Relaxed surfaces of CrP2 (Cmc21)

Miller indices refer to the conventional cell with roughly a = 3.0 Å, b = 10.6 Å, c = 4.7 Å. A slab's termination, or an adsorbate's site, needn't be the most stable one. Unless it was free, the lattice is the bulk crystal's, which may come from another functional.

A (010) slab (4 Cr and 8 P atoms), relaxed in RPBE:
12
Lattice="2.9688 0 0 0 4.8808 0 0 0 24.1219" pbc="T T F"
P 0 3.504 7.093
Cr 1.484 4.831 8.411
P 0 1.814 8.563
P 0 4.252 10.108
Cr 1.484 2.431 10.356
P 0 0.982 11.557
P 1.484 3.423 12.565
Cr 0 4.871 13.766
P 1.484 1.812 14.014
P 1.484 4.255 15.559
Cr 0 2.391 15.711
P 1.484 1.063 17.029
